Relaxed surfaces of Ag2CdGeTe2Se2 (C2)

Miller indices refer to the conventional cell with roughly a = 13.9 Å, b = 6.2 Å, c = 6.2 Å, beta = 115.5°. A slab's termination, or an adsorbate's site, needn't be the most stable one. Unless it was free, the lattice is the bulk crystal's, which may come from another functional.

A (100) slab with C added as an adsorbate (4 Ag, 1 C, 2 Cd, 2 Ge, 4 Se and 4 Te atoms), relaxed in RPBE with the first 11 atoms held:
17
Lattice="0 6.2777 0 -6.2952 0 0 0 0 27.1377" pbc="T T F"
Ag -6.202 6.159 7.177
Te -1.565 1.916 7.44
Se -4.605 4.297 7.674
Cd -3.161 0.013 9.061
Ge -6.175 3.134 9.157
Se -4.918 1.6 10.604
Te -1.386 4.646 10.765
Ag -3.232 3.023 12.113
Ag -0.085 0.223 12.524
Te -4.534 4.877 13.872
Se -1.77 1.646 14.034
Ge -2.962 0.094 15.484
Cd -6.163 3.089 15.587
Te -4.693 1.127 17.245
C -1.129 3.698 17.39
Se -1.847 5.294 17.636
Ag -2.482 2.324 18.198

A (201) slab (8 Ag, 4 Cd, 4 Ge, 8 Se and 8 Te atoms), relaxed in r2SCAN+rVV10 with the first 12 atoms held:
32
Lattice="6.1015 0 0 -3.0508 10.8726 0 0 0 27.5661" pbc="T T F"
Se 4.514 4.622 11.32
Ag 2.919 2.617 11.95
Te 4.746 0.549 12.338
Cd 0.082 9.117 12.709
Te 1.695 6.812 13.08
Ag -0.131 4.744 13.468
Se 1.463 2.739 14.098
Ge 0.192 0.743 14.434
Se -1.587 9.62 14.769
Ag 2.919 7.615 15.399
Te -1.356 5.546 15.787
Cd 3.133 3.242 16.158
Se 4.642 3.394 7.351
Se 1.379 10.351 7.623
Ge 3.705 1.558 8.258
Te 1.953 6.275 8.726
Ag 0.39 8.478 9.144
Cd 0.2 4.162 9.315
Te 1.625 1.643 9.732
Ag 2.619 10.496 9.9
Se -1.664 8.645 10.671
Ge 3.221 6.594 10.959
Te 4.591 0.829 16.417
Ag -0.558 9.804 17.188
Se 1.436 7.742 17.529
Ge 0.268 5.657 17.842
Se 1.32 3.503 18.131
Ag 0.398 0.846 18.251
Cd 3.631 8.157 18.996
Ag 3.237 4.467 19.337
Te -1.053 10.362 19.816
Te -0.927 5.996 20.127

A (201) slab (16 Ag, 8 Cd, 8 Ge, 16 Se and 16 Te atoms), relaxed in r2SCAN+rVV10 with the first 26 atoms held:
64
Lattice="6.1015 0 0 0 21.7452 0 0 0 28.1962" pbc="T T F"
Ag 5.97 3.495 11.615
Ag 2.919 14.368 11.615
Te 1.695 1.427 12.003
Te 4.746 12.3 12.003
Cd 3.133 9.995 12.374
Cd 0.082 20.867 12.374
Te 4.746 7.69 12.744
Te 1.695 18.563 12.744
Ag 2.919 5.622 13.133
Ag 5.97 16.494 13.133
Se 4.514 3.617 13.763
Se 1.463 14.489 13.763
Ge 3.242 1.621 14.098
Ge 0.192 12.493 14.098
Se 1.463 10.498 14.434
Se 4.514 21.37 14.434
Ag 5.97 8.492 15.064
Ag 2.919 19.365 15.064
Te 1.695 6.424 15.452
Te 4.746 17.297 15.452
Cd 0.082 4.12 15.823
Cd 3.133 14.992 15.823
Te 1.695 1.815 16.193
Te 4.746 12.687 16.193
Ag 2.919 10.619 16.582
Ag 5.97 21.492 16.582
Se 1.417 0.397 7.354
Se 3.628 12.161 7.931
Ge 1.215 2.563 8.232
Te 4.931 7.35 8.452
Te 2.046 18.006 8.458
Ag 3.493 9.669 8.728
Ag 0.482 20.226 8.812
Te 4.783 2.598 9.258
Ag 5.572 11.399 9.496
Te 1.71 13.08 9.458
Ag 2.772 0.6 9.58
Cd 3.664 5.125 9.565
Cd 0.865 15.789 9.634
Se 1.373 9.603 10.346
Se 4.513 20.429 10.316
Ge 0.207 7.583 10.641
Ge 3.341 18.374 10.665
Se 4.589 16.308 10.94
Se 1.432 5.533 10.973
Se 4.482 8.581 17.223
Se 1.538 19.551 17.256
Ge 0.29 17.486 17.531
Ge 3.258 6.531 17.555
Se 4.423 4.511 17.85
Se 1.462 15.43 17.88
Cd 0.613 8.99 18.632
Ag 5.823 13.514 18.616
Cd 3.916 20.07 18.563
Te 4.761 1.034 18.738
Ag 2.521 2.715 18.701
Te 1.732 11.516 18.938
Ag 3.533 15.633 19.385
Ag 0.442 4.445 19.469
Te 1.88 6.764 19.744
Te 5.097 17.853 19.739
Ge 4.266 11.551 19.964
Se 0.577 1.954 20.265
Se 4.468 13.717 20.842

A (100) slab (8 Ag, 4 Cd, 4 Ge, 8 Se and 8 Te atoms), relaxed in r2SCAN+rVV10 with the first 10 atoms held:
32
Lattice="6.1015 0 0 0 6.072 0 0 0 39.0623" pbc="T T F"
Ge 3.242 0.16 16.443
Cd 0.082 3.196 16.443
Se 4.514 4.78 17.853
Te 1.695 1.51 18.058
Ag 2.919 3.487 19.511
Ag 5.97 0.028 19.552
Te 4.746 2.006 21.005
Se 1.463 4.808 21.209
Cd 3.133 0.319 22.619
Ge 0.192 3.356 22.619
Ag 0.162 6.004 8.486
Te 4.606 1.917 8.616
Se 1.744 4.161 8.843
Cd 3.136 0.016 10.215
Ge 0.184 3.065 10.292
Se 1.392 1.526 11.672
Te 4.817 4.494 11.911
Ag 2.971 2.899 13.183
Ag 6.038 0.329 13.534
Te 1.762 4.818 14.828
Se 4.454 1.67 15.04
Se 1.403 1.845 24.023
Te 4.813 4.77 24.234
Ag 2.987 3.187 25.529
Ag 6.022 0.616 25.879
Te 1.767 5.093 27.152
Se 4.442 1.99 27.39
Ge 3.234 0.45 28.771
Cd 0.085 3.499 28.847
Se 4.795 5.426 30.219
Te 1.555 1.599 30.446
Ag 3.213 3.583 30.577

A (100) slab (8 Ag, 4 Cd, 4 Ge, 8 Se and 8 Te atoms), relaxed in r2SCAN+rVV10 with the first 10 atoms held:
32
Lattice="6.1015 0 0 0 6.072 0 0 0 39.1447" pbc="T T F"
Cd 3.133 0 16.484
Ge 0.192 3.036 16.484
Se 1.463 1.584 17.894
Te 4.746 4.386 18.099
Ag 5.97 0.292 19.552
Ag 2.919 2.904 19.593
Te 1.695 4.882 21.046
Se 4.514 1.612 21.251
Ge 3.242 0.16 22.66
Cd 0.082 3.196 22.66
Ag 0.05 5.993 8.532
Te 2.024 4.325 8.654
Se 4.288 1.478 8.895
Cd 0.077 2.906 10.261
Ge 3.216 5.961 10.336
Se 4.592 4.575 11.727
Te 1.616 1.168 11.948
Ag 2.945 3.188 13.208
Ag 5.966 5.792 13.601
Te 4.693 1.742 14.882
Se 1.523 4.426 15.067
Se 4.574 4.842 24.078
Te 1.643 1.454 24.263
Ag 2.915 3.476 25.544
Ag 5.996 0.008 25.937
Te 4.667 2.028 27.197
Se 1.541 4.693 27.417
Ge 0.165 3.307 28.809
Cd 3.127 0.289 28.884
Se 1.237 1.718 30.249
Te 5.075 4.942 30.491
Ag 3.101 3.275 30.613

A (100) slab with O added as an adsorbate (4 Ag, 2 Cd, 2 Ge, 1 O, 4 Se and 4 Te atoms), relaxed in RPBE with the first 11 atoms held:
17
Lattice="0 6.2777 0 -6.2952 0 0 0 0 27.1377" pbc="T T F"
Ag -6.202 6.159 7.177
Te -1.565 1.916 7.44
Se -4.605 4.297 7.674
Cd -3.161 0.013 9.061
Ge -6.175 3.134 9.157
Se -4.918 1.6 10.604
Te -1.386 4.646 10.765
Ag -3.232 3.023 12.113
Ag -0.085 0.223 12.524
Te -4.534 4.877 13.872
Se -1.77 1.646 14.034
Ge -3.018 0.092 15.427
Cd -0.139 3.452 15.657
O -4.532 0.704 16.232
Se -1.5 5.436 17.055
Ag -3.196 3.708 17.683
Te -5.1 1.904 17.754

A (100) slab with O added as an adsorbate (4 Ag, 2 Cd, 2 Ge, 1 O, 4 Se and 4 Te atoms), relaxed in RPBE with the first 11 atoms held:
17
Lattice="0 6.2777 0 -6.2952 0 0 0 0 27.1377" pbc="T T F"
Ag -6.202 6.159 7.177
Te -1.565 1.916 7.44
Se -4.605 4.297 7.674
Cd -3.161 0.013 9.061
Ge -6.175 3.134 9.157
Se -4.918 1.6 10.604
Te -1.386 4.646 10.765
Ag -3.232 3.023 12.113
Ag -0.085 0.223 12.524
Te -4.534 4.877 13.872
Se -1.77 1.646 14.034
Ge -3.023 0.103 15.472
Cd -6.283 3.173 15.57
Se -1.303 5.322 16.843
Te -4.866 1.118 17.286
Ag -2.703 3.67 17.962
O -3.877 2.07 18.628

A (100) slab with CO added as an adsorbate (4 Ag, 1 C, 2 Cd, 2 Ge, 1 O, 4 Se and 4 Te atoms), relaxed in RPBE with the first 11 atoms held:
18
Lattice="0 6.2777 0 -6.2952 0 0 0 0 27.1377" pbc="T T F"
Ag -6.202 6.159 7.177
Te -1.565 1.916 7.44
Se -4.605 4.297 7.674
Cd -3.161 0.013 9.061
Ge -6.175 3.134 9.157
Se -4.918 1.6 10.604
Te -1.386 4.646 10.765
Ag -3.232 3.023 12.113
Ag -0.085 0.223 12.524
Te -4.534 4.877 13.872
Se -1.77 1.646 14.034
Ge -3.023 0.108 15.471
Cd -0.021 3.235 15.55
Se -1.497 5.167 16.94
Te -4.677 1.384 17.169
Ag -3.064 3.41 18.034
C -3.386 3.759 20.203
O -4.138 4.193 20.952

A (100) slab with H added as an adsorbate (4 Ag, 2 Cd, 2 Ge, 1 H, 4 Se and 4 Te atoms), relaxed in RPBE with the first 11 atoms held:
17
Lattice="0 6.2777 0 -6.2952 0 0 0 0 27.1377" pbc="T T F"
Ag -6.202 6.159 7.177
Te -1.565 1.916 7.44
Se -4.605 4.297 7.674
Cd -3.161 0.013 9.061
Ge -6.175 3.134 9.157
Se -4.918 1.6 10.604
Te -1.386 4.646 10.765
Ag -3.232 3.023 12.113
Ag -0.085 0.223 12.524
Te -4.534 4.877 13.872
Se -1.77 1.646 14.034
Ge -3.007 0.105 15.497
Cd -0.113 3.319 15.554
H -4.245 0.998 16.661
Se -1.47 5.257 16.995
Te -5.276 1.958 17.837
Ag -3.308 3.725 17.76

A (100) slab with H added as an adsorbate (4 Ag, 2 Cd, 2 Ge, 1 H, 4 Se and 4 Te atoms), relaxed in RPBE with the first 11 atoms held:
17
Lattice="0 6.2777 0 -6.2952 0 0 0 0 27.1377" pbc="T T F"
Ag -6.202 6.159 7.177
Te -1.565 1.916 7.44
Se -4.605 4.297 7.674
Cd -3.161 0.013 9.061
Ge -6.175 3.134 9.157
Se -4.918 1.6 10.604
Te -1.386 4.646 10.765
Ag -3.232 3.023 12.113
Ag -0.085 0.223 12.524
Te -4.534 4.877 13.872
Se -1.77 1.646 14.034
H -5.572 0.001 14.195
Cd -0.08 3.184 15.618
Ge -2.973 0.152 15.708
Se -1.32 5.149 17.09
Te -4.813 1.457 17.356
Ag -3.037 3.391 17.558

A (100) slab with H added as an adsorbate (4 Ag, 2 Cd, 2 Ge, 1 H, 4 Se and 4 Te atoms), relaxed in RPBE with the first 11 atoms held:
17
Lattice="0 6.2777 0 -6.2952 0 0 0 0 27.1377" pbc="T T F"
Ag -6.202 6.159 7.177
Te -1.565 1.916 7.44
Se -4.605 4.297 7.674
Cd -3.161 0.013 9.061
Ge -6.175 3.134 9.157
Se -4.918 1.6 10.604
Te -1.386 4.646 10.765
Ag -3.232 3.023 12.113
Ag -0.085 0.223 12.524
Te -4.534 4.877 13.872
Se -1.77 1.646 14.034
Ge -3.026 0.128 15.471
Cd -6.276 3.267 15.631
Se -1.457 5.351 16.949
Te -4.554 1.387 17.28
H -0.76 2.512 17.381
Ag -2.463 3.04 17.47
